Relaxed crystal structures

Ti3Au4 (I4/mmm), relaxed in r2SCAN:
{"group": "I4/mmm", "cell": {"a": 3.368, "c": 20.792}, "sites": [["Ti", "2a", 0, 0, 0], ["Ti", "4e", 0, 0, 0.2894], ["Au", "4e", 0, 0, 0.1455], ["Au", "4e", 0, 0, 0.4313]]}
